Relaxed structures: Pm-3m HoRh(111) on Cmcm ScSi(010)

3 cells of HoRh(111) on 4 of ScSi(010), with [11-2] along [100]; the film is strained by +2.4% and −3.5% in the plane and +0.9% along its normal. The learned potential PET-MAD placed the film on the substrate, for up to three pairs of terminations. DFT then relaxed up to 6 Å on each side of the interface, with the rest of the substrate held and the rest of the film rigid, and the same atoms of each slab alone.

The interface (18 Ho, 18 Rh, 24 Sc and 24 Si atoms), relaxed in r2SCAN+rVV10:
84
Lattice="0 7.972 0 -7.3257 -3.986 0 0 0 38.4" pbc="T T F"
Sc -6.417 0.004 6.727
Sc -2.754 0.004 6.727
Sc -6.417 3.99 6.727
Sc -2.754 3.99 6.727
Si -4.584 -1.99 7.179
Si -4.584 1.996 7.179
Si -0.921 1.996 7.179
Si -0.921 5.982 7.179
Si -6.416 -1.992 8.769
Si -6.416 1.994 8.769
Si -2.753 1.994 8.769
Si -2.753 5.98 8.769
Sc -4.584 0 9.366
Sc -0.921 0 9.366
Sc -4.584 3.986 9.366
Sc -0.921 3.986 9.366
Sc -6.41 -1.993 11.522
Sc -6.41 1.993 11.522
Sc -2.747 1.993 11.522
Sc -2.747 5.979 11.522
Si -4.579 0 12.101
Si -0.916 0 12.101
Si -4.579 3.986 12.101
Si -0.916 3.986 12.101
Si -6.41 0 13.696
Si -2.747 0 13.696
Si -6.41 3.986 13.696
Si -2.747 3.986 13.696
Sc -4.579 -1.993 14.275
Sc -4.579 1.993 14.275
Sc -0.916 1.993 14.275
Sc -0.916 5.979 14.275
Sc -6.438 -0.009 16.466
Sc -2.75 -0.012 16.452
Sc -6.387 3.979 16.462
Sc -2.75 3.982 16.46
Si -4.587 -1.969 17.007
Si -4.586 1.929 17.05
Si -0.911 1.93 17.046
Si -0.913 6.003 17.009
Si -6.395 -1.983 18.616
Si -2.749 1.924 18.584
Si -6.428 2.007 18.623
Si -2.75 6.068 18.584
Sc -4.477 4.008 19.074
Sc -1.024 4.012 19.075
Sc -4.725 0.04 19.508
Sc -0.763 0.035 19.51
Rh -5.526 -2.468 20.833
Rh -7.287 1.516 20.843
Rh -2.746 1.53 20.865
Ho -2.743 6.432 21.582
Ho -5.137 2.701 21.801
Ho -0.341 2.703 21.796
Rh -5.121 0.023 22.663
Rh -0.354 0.022 22.651
Rh -2.742 3.96 22.819
Ho -5.186 -2.62 23.712
Ho -2.739 1.256 23.712
Ho -0.286 5.353 23.717
Rh -2.734 -1.353 24.648
Rh -5.171 2.674 24.687
Rh -0.287 2.672 24.679
Ho -5.17 0.017 25.655
Ho -0.283 0.021 25.653
Ho -2.724 3.989 25.659
Rh -5.165 -2.635 26.638
Rh -2.723 1.351 26.638
Rh -0.281 5.337 26.638
Ho -2.72 -1.305 27.608
Ho -5.162 2.681 27.608
Ho -0.278 2.681 27.608
Rh -5.164 0.028 28.674
Rh -0.28 0.028 28.674
Rh -2.722 4.014 28.674
Ho -5.163 -2.623 29.605
Ho -2.722 1.363 29.605
Ho -0.28 5.348 29.605
Rh -2.723 -1.303 30.514
Rh -5.165 2.683 30.514
Rh -0.281 2.683 30.514
Ho -5.163 0.088 31.592
Ho -0.279 0.088 31.592
Ho -2.721 4.074 31.592

The strained slab of Pm-3m HoRh(111) alone (18 Ho and 18 Rh atoms), relaxed in r2SCAN+rVV10:
36
Lattice="0 7.972 0 -7.3257 -3.986 0 0 0 24" pbc="T T F"
Rh -5.17 -2.603 6.873
Rh -2.729 1.383 6.873
Rh -0.287 5.369 6.873
Ho -2.734 -1.38 7.302
Ho -5.176 2.606 7.302
Ho -0.292 2.606 7.302
Rh -5.176 -0.021 8.398
Rh -0.292 -0.021 8.398
Rh -2.734 3.965 8.398
Ho -5.184 -2.705 9.406
Ho -2.742 1.281 9.406
Ho -0.3 5.267 9.406
Rh -2.733 -1.382 10.341
Rh -5.175 2.604 10.341
Rh -0.291 2.604 10.341
Ho -5.18 -0.049 11.313
Ho -0.296 -0.049 11.313
Ho -2.738 3.937 11.313
Rh -5.182 -2.714 12.317
Rh -2.74 1.272 12.317
Rh -0.298 5.258 12.317
Ho -2.737 -1.384 13.287
Ho -5.179 2.602 13.287
Ho -0.295 2.602 13.287
Rh -5.181 -0.051 14.353
Rh -0.297 -0.051 14.353
Rh -2.739 3.935 14.353
Ho -5.18 -2.702 15.284
Ho -2.739 1.284 15.284
Ho -0.297 5.27 15.284
Rh -2.74 -1.381 16.193
Rh -5.182 2.605 16.193
Rh -0.298 2.605 16.193
Ho -5.18 0.009 17.27
Ho -0.296 0.009 17.27
Ho -2.738 3.995 17.27

The interface (18 Ho, 18 Rh, 24 Sc and 24 Si atoms), relaxed in r2SCAN+rVV10:
84
Lattice="0 7.972 0 -7.3257 -3.986 0 0 0 38.4" pbc="T T F"
Sc -6.417 0.004 6.634
Sc -2.754 0.004 6.634
Sc -6.417 3.99 6.634
Sc -2.754 3.99 6.634
Si -4.584 -1.99 7.086
Si -4.584 1.996 7.086
Si -0.921 1.996 7.086
Si -0.921 5.982 7.086
Si -6.416 -1.992 8.676
Si -6.416 1.994 8.676
Si -2.753 1.994 8.676
Si -2.753 5.98 8.676
Sc -4.584 0 9.273
Sc -0.921 0 9.273
Sc -4.584 3.986 9.273
Sc -0.921 3.986 9.273
Sc -6.41 -1.993 11.429
Sc -6.41 1.993 11.429
Sc -2.747 1.993 11.429
Sc -2.747 5.979 11.429
Si -4.579 0 12.008
Si -0.916 0 12.008
Si -4.579 3.986 12.008
Si -0.916 3.986 12.008
Si -6.41 0 13.603
Si -2.747 0 13.603
Si -6.41 3.986 13.603
Si -2.747 3.986 13.603
Sc -4.579 -1.993 14.182
Sc -4.579 1.993 14.182
Sc -0.916 1.993 14.182
Sc -0.916 5.979 14.182
Sc -6.405 -0.016 16.384
Sc -2.758 -0.011 16.378
Sc -6.407 3.98 16.385
Sc -2.728 3.976 16.377
Si -4.6 -2.018 16.942
Si -4.554 1.998 16.931
Si -0.886 1.965 16.94
Si -0.929 5.985 16.936
Si -6.402 2.013 18.48
Si -2.688 1.974 18.524
Si -2.796 5.96 18.525
Si -6.41 -2.035 18.664
Sc -4.63 0.052 19.067
Sc -0.857 4.042 19.069
Sc -0.97 -0.09 19.178
Sc -4.51 3.904 19.179
Ho -3.736 -1.838 21.351
Ho -6.388 2.089 21.352
Ho -1.698 2.139 21.353
Rh -6.388 -0.507 22.19
Rh -1.454 -0.448 22.249
Rh -3.983 3.539 22.243
Ho -6.373 -3.111 23.122
Ho -3.98 0.834 23.261
Ho -1.445 4.818 23.256
Rh -3.905 -1.793 24.196
Rh -6.367 2.211 24.221
Rh -1.505 2.19 24.198
Ho -6.367 -0.486 25.177
Ho -1.466 -0.452 25.18
Ho -3.942 3.536 25.183
Rh -6.364 -3.116 26.111
Rh -3.927 0.868 26.13
Rh -1.48 4.852 26.129
Ho -3.926 -1.793 27.138
Ho -6.368 2.193 27.138
Ho -1.484 2.193 27.138
Rh -6.369 -0.461 28.126
Rh -1.485 -0.461 28.126
Rh -3.927 3.525 28.126
Ho -6.367 -3.123 29.082
Ho -3.925 0.863 29.082
Ho -1.483 4.849 29.082
Rh -3.928 -1.825 30.102
Rh -6.37 2.161 30.102
Rh -1.486 2.161 30.102
Ho -6.368 -0.476 31.264
Ho -1.485 -0.476 31.264
Ho -3.926 3.51 31.264
Rh -6.371 -3.262 31.686
Rh -3.929 0.724 31.686
Rh -1.487 4.71 31.686

The strained slab of Pm-3m HoRh(111) alone (18 Ho and 18 Rh atoms), relaxed in r2SCAN+rVV10:
36
Lattice="0 7.972 0 -7.3257 -3.986 0 0 0 24" pbc="T T F"
Ho -3.926 -1.859 6.883
Ho -6.368 2.127 6.883
Ho -1.484 2.127 6.883
Rh -6.367 -0.475 7.91
Rh -1.483 -0.475 7.91
Rh -3.925 3.511 7.91
Ho -6.359 -3.151 8.799
Ho -3.917 0.835 8.799
Ho -1.475 4.821 8.799
Rh -3.914 -1.818 9.727
Rh -6.356 2.168 9.727
Rh -1.472 2.168 9.727
Ho -6.359 -0.49 10.758
Ho -1.475 -0.49 10.758
Ho -3.917 3.496 10.758
Rh -6.359 -3.15 11.709
Rh -3.917 0.836 11.709
Rh -1.475 4.822 11.709
Ho -3.919 -1.825 12.717
Ho -6.361 2.161 12.717
Ho -1.477 2.16 12.717
Rh -6.362 -0.493 13.705
Rh -1.478 -0.493 13.705
Rh -3.92 3.493 13.705
Ho -6.359 -3.156 14.661
Ho -3.917 0.83 14.661
Ho -1.476 4.816 14.661
Rh -3.92 -1.858 15.681
Rh -6.362 2.129 15.681
Rh -1.478 2.128 15.681
Ho -6.361 -0.509 16.843
Ho -1.477 -0.509 16.843
Ho -3.919 3.477 16.843
Rh -6.364 -3.295 17.265
Rh -3.922 0.691 17.265
Rh -1.48 4.677 17.265
